Relaxed structures from a DFT study of interstitial Cl at the Frank partial of interstitial type in Si (Fd-3m)

They can include metastable forms and reference structures, such as a clean host or a free molecule. Learned potentials proposed many of the starting structures, and made any amorphous part.

The defect in the dipole's cell (ClSi624, charge -1), relaxed in r2SCAN:
625
Lattice="20.0514 -20.3168 -0.0005 20.2121 20.3168 -0.0013 0 0 15.3992" pbc="T T T"
Si 25.343 -12.419 0.017
Si 18.637 -9.753 0.018
Si 14.103 -9.141 0.004
Si 20.889 -9.012 0.038
Si 14.133 -6.752 0.043
Si 29.945 -6.778 0.046
Si 29.96 -4.451 0.027
Si 25.559 6.796 0.037
Si 18.809 9.02 0.037
Si 25.596 9.185 0.001
Si 21.059 9.769 0.016
Si 14.345 12.392 0.016
Si 25.355 -10.081 0.053
Si 27.641 -9.572 0.097
Si 27.643 -7.2 0.099
Si 20.92 -6.66 0.078
Si 23.203 -5.975 0.097
Si 16.367 -5.888 0.067
Si 23.247 -3.593 0.14
Si 16.386 -3.511 0.119
Si 25.538 -2.875 0.15
Si 11.808 -2.801 0.12
Si 18.661 -2.736 0.129
Si 21.034 2.749 0.128
Si 27.843 2.973 0.065
Si 23.306 3.534 0.115
Si 16.455 3.604 0.139
Si 23.332 5.913 0.065
Si 16.502 5.979 0.098
Si 9.778 6.546 0.129
Si 18.78 6.669 0.077
Si 12.047 7.117 0.114
Si 12.051 9.492 0.09
Si 14.329 10.047 0.055
Si 18.71 -0.365 0.194
Si 20.98 0.378 0.193
Si 14.171 2.891 0.166
Si 9.756 4.152 0.175
Si 25.51 -0.433 0.285
Si 14.181 0.475 0.281
Si 27.7 0.55 0.348
Si 11.922 -0.294 0.425
Si 8.3 -1.341 1.472
Si 31.466 1.425 1.453
Si 6.012 -1.139 1.596
Si 33.729 1.152 1.581
Si 19.744 -19.148 1.75
Cl 29.566 -1.834 1.698
Si 33.674 -1.114 1.675
Si 5.953 1.121 1.653
Si 3.843 1.949 1.738
Si 37.812 1.985 1.731
Si 22.082 18.346 1.731
Si 19.933 19.157 1.75
Si 17.544 -15.989 1.837
Si 6.402 -4.769 1.84
Si 8.519 -3.634 1.842
Si 35.797 -1.938 1.751
Si 31.166 3.702 1.837
Si 33.288 4.814 1.836
Si 22.137 16.004 1.834
Si 24.109 -16.069 1.868
Si 19.741 -15.206 1.854
Si 26.435 -13.266 1.943
Si 13.059 -13.177 1.868
Si 19.736 -12.875 1.897
Si 15.245 -12.212 1.888
Si 21.973 -12.158 1.918
Si 15.258 -9.854 1.926
Si 10.802 -9.548 1.892
Si 17.49 -9.011 1.946
Si 10.871 -7.18 1.887
Si 33.328 -4.735 1.895
Si 35.624 -4.245 1.865
Si 6.356 4.727 1.897
Si 28.823 7.236 1.887
Si 22.21 9.032 1.945
Si 28.897 9.603 1.892
Si 24.439 9.889 1.924
Si 17.715 12.152 1.917
Si 24.451 12.246 1.886
Si 19.95 12.881 1.895
Si 13.257 13.249 1.942
Si 26.636 13.222 1.866
Si 19.941 15.213 1.853
Si 28.74 -10.467 2.028
Si 21.992 -9.824 1.96
Si 24.27 -9.217 1.983
Si 31.02 -7.563 2.026
Si 24.286 -6.859 2.018
Si 17.515 -6.649 1.988
Si 26.572 -6.279 2.043
Si 12.98 -6.007 1.972
Si 19.778 -5.882 2.006
Si 12.978 -3.58 2.035
Si 19.812 -3.519 2.049
Si 19.884 3.53 2.049
Si 26.694 3.652 2.028
Si 19.923 5.894 2.006
Si 26.711 6.07 1.974
Si 13.115 6.192 2.045
Si 22.184 6.669 1.987
Si 15.393 6.821 2.02
Si 8.69 7.474 2.04
Si 15.418 9.185 1.983
Si 17.694 9.816 1.959
Si 10.965 10.389 2.026
Si 26.549 -3.86 2.076
Si 28.881 -3.872 2.06
Si 22.099 -2.79 2.067
Si 15.234 -2.726 2.05
Si 22.114 -0.414 2.127
Si 17.573 0.425 2.125
Si 17.599 2.8 2.067
Si 24.457 2.756 2.051
Si 10.793 3.148 2.135
Si 13.073 3.79 2.082
Si 15.311 -0.336 2.179
Si 24.37 0.361 2.182
Si 10.881 0.714 2.425
Si 28.763 0.131 2.512
Si 8.829 -0.072 3.333
Si 30.925 0.36 3.432
Si 5.035 -1.931 3.543
Si 34.66 1.959 3.548
Si 32.429 -1.522 3.599
Si 2.878 -1.163 3.645
Si 36.809 1.179 3.648
Si 7.154 1.59 3.572
Si 20.758 -18.345 3.679
Si 36.827 -1.137 3.662
Si 2.843 1.15 3.662
Si 18.915 18.355 3.677
Si 20.819 -16.003 3.774
Si 23.038 -15.271 3.796
Si 16.448 -15.217 3.767
Si 23.066 -12.959 3.841
Si 16.41 -12.893 3.809
Si 18.628 -12.097 3.827
Si 11.95 -10.205 3.817
Si 7.597 -7.701 3.797
Si 9.721 -6.53 3.803
Si 5.195 -4.219 3.755
Si 9.746 -4.146 3.79
Si 32.232 -3.848 3.803
Si 7.442 3.874 3.819
Si 29.953 4.21 3.8
Si 34.486 4.25 3.753
Si 29.977 6.591 3.802
Si 32.103 7.754 3.797
Si 27.75 10.256 3.818
Si 21.065 12.111 3.824
Si 23.28 12.918 3.807
Si 16.621 12.957 3.838
Si 23.236 15.24 3.765
Si 16.642 15.272 3.794
Si 18.859 16.011 3.772
Si 25.348 -12.412 3.87
Si 25.362 -10.072 3.909
Si 18.635 -9.755 3.868
Si 14.104 -9.139 3.854
Si 20.886 -9.017 3.889
Si 14.135 -6.75 3.893
Si 20.915 -6.666 3.928
Si 23.196 -5.988 3.949
Si 16.368 -5.887 3.916
Si 23.332 5.911 3.917
Si 16.502 5.979 3.948
Si 18.78 6.669 3.927
Si 25.558 6.796 3.897
Si 18.809 9.02 3.887
Si 25.595 9.184 3.855
Si 21.059 9.769 3.866
Si 14.328 10.047 3.906
Si 14.343 12.392 3.868
Si 27.65 -9.558 3.953
Si 27.652 -7.182 3.978
Si 29.94 -6.691 4.003
Si 23.235 -3.61 3.988
Si 16.387 -3.511 3.968
Si 25.524 -2.909 4.034
Si 11.808 -2.802 3.97
Si 18.662 -2.736 3.978
Si 18.709 -0.366 4.043
Si 20.979 0.377 4.045
Si 21.034 2.748 3.979
Si 14.171 2.891 4.017
Si 27.872 2.905 3.976
Si 23.305 3.532 3.971
Si 16.455 3.604 3.989
Si 9.756 4.153 4.026
Si 9.778 6.546 3.981
Si 12.046 7.118 3.968
Si 12.05 9.493 3.953
Si 29.962 -4.329 4.087
Si 25.452 -0.488 4.146
Si 14.181 0.475 4.131
Si 11.922 -0.294 4.275
Si 27.635 0.384 4.449
Si 8.3 -1.341 5.321
Si 6.012 -1.139 5.445
Si 31.462 1.491 5.417
Si 33.702 -1.094 5.502
Si 5.953 1.122 5.503
Si 33.725 1.173 5.476
Si 19.745 -19.146 5.6
Si 35.815 -1.937 5.582
Si 3.843 1.95 5.587
Si 37.813 1.988 5.585
Si 22.081 18.348 5.579
Si 19.932 19.159 5.597
Si 24.111 -16.067 5.718
Si 17.545 -15.986 5.687
Si 19.743 -15.202 5.704
Si 13.066 -13.163 5.721
Si 19.74 -12.87 5.748
Si 15.251 -12.205 5.74
Si 10.802 -9.55 5.742
Si 10.873 -7.181 5.737
Si 6.402 -4.768 5.689
Si 33.319 -4.722 5.736
Si 35.618 -4.241 5.713
Si 8.519 -3.634 5.691
Si 31.179 3.761 5.723
Si 6.357 4.729 5.748
Si 33.307 4.835 5.696
Si 28.823 7.232 5.739
Si 28.899 9.6 5.741
Si 24.451 12.247 5.736
Si 19.949 12.883 5.744
Si 26.636 13.223 5.715
Si 19.94 15.214 5.7
Si 22.136 16.007 5.682
Si 26.437 -13.264 5.794
Si 21.978 -12.15 5.769
Si 15.26 -9.849 5.776
Si 22.001 -9.815 5.811
Si 24.279 -9.196 5.835
Si 17.491 -9.009 5.797
Si 17.514 -6.649 5.838
Si 12.98 -6.008 5.821
Si 26.717 6.058 5.825
Si 22.183 6.668 5.838
Si 22.21 9.031 5.795
Si 15.418 9.185 5.833
Si 17.693 9.817 5.808
Si 24.438 9.889 5.775
Si 17.714 12.153 5.766
Si 13.257 13.26 5.788
Si 28.742 -10.463 5.883
Si 31.024 -7.56 5.914
Si 24.303 -6.832 5.871
Si 26.586 -6.223 5.898
Si 19.776 -5.884 5.857
Si 26.616 -3.815 5.945
Si 12.979 -3.581 5.885
Si 19.809 -3.522 5.899
Si 22.094 -2.796 5.92
Si 15.234 -2.727 5.9
Si 24.456 2.737 5.9
Si 17.6 2.799 5.917
Si 19.884 3.53 5.9
Si 26.697 3.631 5.902
Si 13.073 3.79 5.932
Si 19.923 5.893 5.856
Si 13.114 6.193 5.897
Si 15.393 6.822 5.87
Si 8.691 7.478 5.892
Si 10.966 10.393 5.89
Si 28.889 -3.171 5.974
Si 22.1 -0.42 5.985
Si 15.312 -0.337 6.028
Si 24.353 0.341 6.049
Si 17.573 0.424 5.976
Si 10.793 3.148 5.986
Si 28.83 -0.714 6.295
Si 10.881 0.714 6.275
Si 8.829 -0.072 7.183
Si 30.865 0.122 7.188
Si 5.034 -1.93 7.392
Si 32.522 -1.566 7.433
Si 7.155 1.59 7.421
Si 34.682 1.965 7.42
Si 20.759 -18.344 7.529
Si 2.878 -1.162 7.494
Si 36.827 -1.138 7.508
Si 2.844 1.151 7.512
Si 36.824 1.177 7.509
Si 18.916 18.355 7.524
Si 20.821 -16.001 7.624
Si 23.04 -15.267 7.646
Si 16.456 -15.212 7.621
Si 5.194 -4.218 7.604
Si 9.745 -4.146 7.639
Si 34.498 4.254 7.612
Si 32.099 7.75 7.65
Si 27.808 12.616 7.644
Si 23.235 15.243 7.612
Si 16.641 15.274 7.641
Si 18.86 16.012 7.62
Si 23.07 -12.954 7.691
Si 16.414 -12.89 7.661
Si 25.352 -12.402 7.719
Si 18.631 -12.094 7.677
Si 11.947 -10.207 7.669
Si 18.638 -9.753 7.719
Si 14.102 -9.141 7.705
Si 20.889 -9.013 7.739
Si 14.133 -6.752 7.743
Si 9.721 -6.53 7.651
Si 32.244 -3.859 7.662
Si 7.442 3.874 7.669
Si 29.933 4.213 7.661
Si 29.969 6.592 7.661
Si 25.56 6.79 7.744
Si 18.81 9.02 7.735
Si 25.596 9.181 7.703
Si 21.058 9.77 7.714
Si 27.75 10.255 7.665
Si 21.065 12.112 7.672
Si 14.344 12.4 7.715
Si 23.278 12.922 7.653
Si 16.622 12.959 7.687
Si 25.37 -10.059 7.757
Si 27.657 -9.535 7.801
Si 27.657 -7.153 7.819
Si 20.917 -6.662 7.779
Si 29.921 -6.573 7.822
Si 23.197 -5.979 7.799
Si 16.366 -5.889 7.767
Si 23.238 -3.604 7.841
Si 16.385 -3.512 7.818
Si 11.808 -2.802 7.819
Si 18.66 -2.737 7.829
Si 21.034 2.746 7.829
Si 27.889 2.831 7.817
Si 23.308 3.526 7.819
Si 16.454 3.603 7.838
Si 23.333 5.907 7.765
Si 16.502 5.977 7.797
Si 9.779 6.548 7.831
Si 18.779 6.669 7.776
Si 12.047 7.119 7.821
Si 12.05 9.495 7.807
Si 14.328 10.053 7.754
Si 29.937 -4.168 7.87
Si 25.522 -2.895 7.875
Si 18.706 -0.367 7.896
Si 20.973 0.375 7.901
Si 14.171 2.886 7.864
Si 9.757 4.154 7.876
Si 25.512 -0.475 7.987
Si 14.181 0.472 7.98
Si 11.922 -0.295 8.124
Si 27.771 0.301 8.141
Si 8.297 -1.341 9.171
Si 31.381 1.374 9.189
Si 6.009 -1.139 9.296
Si 33.671 1.161 9.301
Si 35.836 -1.94 9.438
Si 33.729 -1.102 9.361
Si 5.955 1.122 9.351
Si 3.846 1.951 9.436
Si 37.824 1.987 9.441
Si 22.082 18.347 9.428
Si 19.934 19.158 9.445
Si 19.753 -19.147 9.453
Si 17.551 -15.987 9.538
Si 6.401 -4.767 9.538
Si 8.518 -3.633 9.54
Si 31.169 3.673 9.549
Si 33.287 4.804 9.544
Si 19.94 15.214 9.549
Si 22.136 16.005 9.532
Si 24.111 -16.066 9.568
Si 19.747 -15.201 9.555
Si 26.439 -13.26 9.643
Si 13.057 -13.185 9.57
Si 19.743 -12.869 9.598
Si 15.244 -12.215 9.589
Si 21.98 -12.147 9.619
Si 15.257 -9.857 9.626
Si 10.801 -9.55 9.592
Si 17.489 -9.012 9.647
Si 10.87 -7.18 9.587
Si 33.328 -4.729 9.591
Si 35.624 -4.242 9.565
Si 6.358 4.732 9.597
Si 28.818 7.237 9.592
Si 22.208 9.032 9.642
Si 28.894 9.605 9.592
Si 24.434 9.896 9.618
Si 17.718 12.152 9.613
Si 24.448 12.252 9.582
Si 19.952 12.883 9.593
Si 26.635 13.225 9.563
Si 13.257 13.259 9.638
Si 28.743 -10.454 9.728
Si 22.003 -9.812 9.66
Si 24.281 -9.19 9.684
Si 31.007 -7.505 9.729
Si 24.306 -6.827 9.72
Si 17.514 -6.651 9.688
Si 26.587 -6.21 9.745
Si 12.98 -6.009 9.671
Si 19.776 -5.883 9.707
Si 12.978 -3.581 9.735
Si 19.81 -3.52 9.75
Si 24.465 2.742 9.749
Si 19.882 3.53 9.747
Si 26.714 3.61 9.73
Si 19.921 5.894 9.704
Si 26.717 6.045 9.668
Si 13.118 6.181 9.74
Si 22.181 6.669 9.683
Si 15.394 6.821 9.717
Si 8.693 7.484 9.739
Si 15.421 9.185 9.679
Si 17.695 9.816 9.656
Si 10.959 10.428 9.723
Si 26.624 -3.801 9.786
Si 28.9 -3.149 9.838
Si 22.096 -2.793 9.769
Si 15.233 -2.728 9.751
Si 22.122 -0.417 9.827
Si 17.57 0.424 9.827
Si 17.598 2.799 9.766
Si 10.793 3.145 9.834
Si 13.075 3.783 9.779
Si 15.309 -0.338 9.879
Si 24.385 0.347 9.884
Si 28.811 -0.705 10.148
Si 10.881 0.712 10.124
Si 8.828 -0.073 11.033
Si 30.861 0.094 11.047
Si 5.031 -1.931 11.243
Si 34.649 1.95 11.248
Si 32.528 -1.579 11.28
Si 2.874 -1.164 11.346
Si 36.804 1.176 11.346
Si 7.154 1.589 11.272
Si 20.769 -18.344 11.379
Si 36.839 -1.139 11.363
Si 2.851 1.149 11.361
Si 18.924 18.354 11.377
Si 20.823 -16.001 11.475
Si 23.041 -15.267 11.496
Si 16.451 -15.219 11.468
Si 23.071 -12.954 11.54
Si 16.411 -12.895 11.509
Si 18.628 -12.096 11.526
Si 11.947 -10.21 11.517
Si 7.593 -7.695 11.495
Si 9.72 -6.528 11.501
Si 5.194 -4.219 11.454
Si 9.744 -4.144 11.489
Si 32.248 -3.869 11.516
Si 7.442 3.873 11.517
Si 29.941 4.194 11.492
Si 34.493 4.242 11.456
Si 29.974 6.579 11.5
Si 32.099 7.746 11.496
Si 25.591 9.192 11.543
Si 27.746 10.263 11.514
Si 21.065 12.111 11.523
Si 23.279 12.919 11.505
Si 16.626 12.955 11.534
Si 23.236 15.241 11.463
Si 16.646 15.27 11.491
Si 18.863 16.011 11.471
Si 25.352 -12.402 11.568
Si 25.369 -10.059 11.605
Si 18.637 -9.755 11.568
Si 27.656 -9.536 11.648
Si 14.102 -9.143 11.554
Si 20.888 -9.013 11.588
Si 14.133 -6.753 11.593
Si 20.917 -6.662 11.628
Si 23.197 -5.978 11.648
Si 16.367 -5.889 11.617
Si 23.329 5.913 11.611
Si 16.502 5.979 11.647
Si 18.78 6.669 11.626
Si 25.552 6.807 11.574
Si 18.81 9.02 11.585
Si 12.054 9.479 11.624
Si 21.059 9.77 11.564
Si 14.331 10.046 11.6
Si 14.349 12.391 11.558
Si 27.657 -7.154 11.662
Si 29.922 -6.575 11.667
Si 29.938 -4.166 11.727
Si 23.239 -3.602 11.689
Si 16.386 -3.512 11.669
Si 25.523 -2.891 11.716
Si 11.808 -2.802 11.67
Si 18.661 -2.736 11.679
Si 18.711 -0.366 11.742
Si 20.982 0.377 11.741
Si 21.032 2.749 11.675
Si 27.885 2.839 11.668
Si 14.171 2.888 11.716
Si 23.303 3.532 11.66
Si 16.455 3.604 11.688
Si 9.756 4.151 11.724
Si 9.778 6.545 11.677
Si 12.049 7.109 11.654
Si 25.515 -0.47 11.839
Si 14.18 0.473 11.831
Si 11.921 -0.295 11.975
Si 27.768 0.313 12
Si 8.298 -1.341 13.021
Si 31.391 1.386 13.024
Si 6.011 -1.14 13.145
Si 33.677 1.15 13.15
Si 33.728 -1.116 13.212
Si 5.955 1.121 13.203
Si 19.751 -19.149 13.294
Si 35.838 -1.946 13.288
Si 3.845 1.948 13.288
Si 37.821 1.985 13.275
Si 22.078 18.346 13.283
Si 19.928 19.156 13.303
Si 24.11 -16.069 13.418
Si 17.547 -15.989 13.386
Si 19.744 -15.203 13.403
Si 13.058 -13.184 13.418
Si 19.74 -12.871 13.446
Si 15.244 -12.215 13.438
Si 10.802 -9.548 13.44
Si 10.871 -7.179 13.436
Si 6.4 -4.768 13.39
Si 33.333 -4.744 13.439
Si 35.628 -4.25 13.414
Si 8.518 -3.634 13.391
Si 31.173 3.682 13.389
Si 6.356 4.726 13.446
Si 33.291 4.806 13.388
Si 28.822 7.241 13.429
Si 28.895 9.607 13.436
Si 24.45 12.247 13.434
Si 19.95 12.882 13.444
Si 26.635 13.224 13.416
Si 19.942 15.214 13.401
Si 22.137 16.005 13.383
Si 26.435 -13.268 13.49
Si 21.977 -12.15 13.467
Si 15.257 -9.856 13.475
Si 22.001 -9.815 13.509
Si 24.278 -9.196 13.532
Si 17.489 -9.012 13.496
Si 31.035 -7.601 13.515
Si 17.514 -6.65 13.538
Si 12.98 -6.008 13.521
Si 26.68 3.676 13.536
Si 26.704 6.086 13.498
Si 22.183 6.669 13.535
Si 22.209 9.032 13.493
Si 15.419 9.185 13.53
Si 17.694 9.817 13.507
Si 24.438 9.889 13.471
Si 10.97 10.364 13.545
Si 17.715 12.152 13.465
Si 13.266 13.243 13.483
Si 28.74 -10.47 13.571
Si 24.303 -6.832 13.567
Si 26.585 -6.223 13.59
Si 19.778 -5.882 13.556
Si 26.619 -3.812 13.624
Si 12.978 -3.58 13.585
Si 19.812 -3.519 13.6
Si 22.099 -2.79 13.617
Si 15.234 -2.727 13.6
Si 17.6 2.8 13.616
Si 24.453 2.755 13.592
Si 19.884 3.531 13.597
Si 13.073 3.79 13.63
Si 19.922 5.894 13.555
Si 13.115 6.192 13.591
Si 15.393 6.822 13.568
Si 8.689 7.473 13.587
Si 28.889 -3.168 13.7
Si 22.117 -0.413 13.675
Si 15.312 -0.336 13.728
Si 17.574 0.425 13.674
Si 24.375 0.358 13.723
Si 10.793 3.147 13.684
Si 28.816 -0.669 14.03
Si 10.881 0.713 13.974
Si 8.829 -0.073 14.883
Si 30.884 0.116 14.881
Si 5.034 -1.931 15.093
Si 32.508 -1.596 15.119
Si 7.155 1.589 15.123
Si 34.678 1.957 15.077
Si 20.756 -18.348 15.227
Si 2.878 -1.164 15.196
Si 36.817 -1.142 15.223
Si 2.842 1.149 15.212
Si 36.822 1.174 15.187
Si 18.908 18.354 15.235
Si 20.817 -16.006 15.324
Si 23.036 -15.275 15.345
Si 16.45 -15.217 15.317
Si 7.596 -7.7 15.346
Si 5.194 -4.219 15.306
Si 9.745 -4.145 15.339
Si 29.948 4.225 15.33
Si 34.491 4.245 15.304
Si 29.973 6.598 15.346
Si 32.101 7.752 15.344
Si 23.236 15.239 15.314
Si 16.647 15.27 15.343
Si 18.863 16.01 15.322
Si 23.062 -12.963 15.389
Si 16.411 -12.893 15.358
Si 18.629 -12.095 15.375
Si 11.947 -10.206 15.367
Si 9.721 -6.529 15.352
Si 32.238 -3.901 15.361
Si 7.442 3.873 15.368
Si 27.751 10.256 15.365
Si 21.065 12.111 15.373
Si 23.28 12.918 15.356
Si 16.623 12.955 15.388
